Relaxed point defects in MnO2 (Fd-3m)

Each is one defect in a periodic cell, named by the atoms that it adds and removes. Nearby atoms may have rearranged, and its site needn't be the most stable one. Unless it was free, the lattice is the bulk crystal's, which may come from another functional.

One O vacancy (Mn32O63), relaxed in r2SCAN:
95
Lattice="-8.0081 -8.0081 0 -8.0081 8.0081 0 8.0081 0 -8.0265" pbc="T T T"
O 1.879 -3.89 -7.917
O 0.093 -2.109 -7.931
O -2.119 0.1 -7.921
O 5.893 0.105 -7.919
O -3.906 1.882 -7.904
O 4.109 1.888 -7.918
O 1.886 4.109 -7.919
O 0.1 5.89 -7.921
O 0.093 -3.895 -6.151
O 1.861 -1.989 -6.164
O -2.115 -6.12 -6.139
O -6.121 -2.116 -6.141
O -3.906 0.106 -6.137
O 4.109 0.105 -6.141
O -2.055 1.888 -6.143
O 0.101 4.109 -6.142
Mn 1.992 -3.989 -6.021
Mn 0.023 -1.983 -6.038
Mn -2.006 -0.03 -6.026
Mn 5.992 -0.013 -6.027
Mn -3.893 1.994 -6.007
Mn 4.007 2.005 -6.026
Mn 1.988 3.991 -6.025
Mn 0.001 6.009 -6.026
O -4.12 -4.116 -5.914
O -1.904 -1.895 -5.913
O -8.118 -0.109 -5.911
O -0.127 -0.098 -5.915
O 2.106 2.106 -5.911
O -4.132 3.837 -5.918
O -1.899 6.107 -5.919
O -4.138 2.076 -4.163
O -4.118 -5.903 -4.134
O -5.901 -4.115 -4.134
O -8.131 -1.907 -4.138
O -0.109 -1.893 -4.14
O -9.912 -0.122 -4.137
O -1.898 -0.114 -4.135
O -5.903 3.851 -4.144
Mn -4 -4.016 -4.022
Mn -2.01 -2.002 -4.024
Mn -8.008 -0.013 -4.015
Mn 0.003 -0.011 -4.018
Mn -6.005 1.997 -3.954
Mn 1.99 2.007 -4.017
Mn -4.009 3.981 -4.023
Mn -2.02 6.001 -4.028
O -2.112 -3.902 -3.909
O -3.897 -2.118 -3.906
O -6.125 0.105 -3.903
O 1.89 0.107 -3.901
O -7.906 1.874 -3.909
O 0.104 1.891 -3.902
O -2.124 4.098 -3.913
O -3.913 5.875 -3.914
O -6.117 -6.119 -2.124
O -3.899 -3.902 -2.129
O -10.132 -2.123 -2.135
O -2.112 -2.121 -2.129
O -7.914 0.093 -2.125
O 0.103 0.105 -2.126
O -3.91 4.099 -2.135
Mn -8.004 -5.998 -2.01
Mn -2.015 -4.018 -2.018
Mn -4.002 -2.001 -2.012
Mn -6.027 -0.032 -2.002
Mn 1.986 -0.011 -2.012
O -6.138 1.871 -2.041
Mn -8.003 1.994 -2.006
Mn -2.017 3.985 -2.015
Mn -4.008 6.001 -2.017
O -8.131 -4.118 -1.905
O -5.899 -1.909 -1.91
O -12.129 -0.118 -1.897
O -4.123 -0.115 -1.899
O -9.913 2.1 -1.901
O -1.897 2.1 -1.897
O -8.122 3.883 -1.898
O -5.908 6.11 -1.898
O -8.118 -5.898 -0.114
O -9.915 -4.118 -0.128
O -12.131 -1.903 -0.124
O -4.123 -1.896 -0.121
O -13.912 -0.109 -0.114
O -5.905 -0.107 -0.126
O -8.133 2.1 -0.117
O -9.908 3.886 -0.125
Mn -8.006 -4.007 -0.001
Mn -6.03 -1.988 -0.008
Mn -12.01 -0.017 -0.006
Mn -4.001 -0.013 -0.008
Mn -10.02 2.001 -0.026
Mn -2.014 2.008 -0.005
Mn -8.007 3.991 -0.008
Mn -6.023 6.008 -0.007
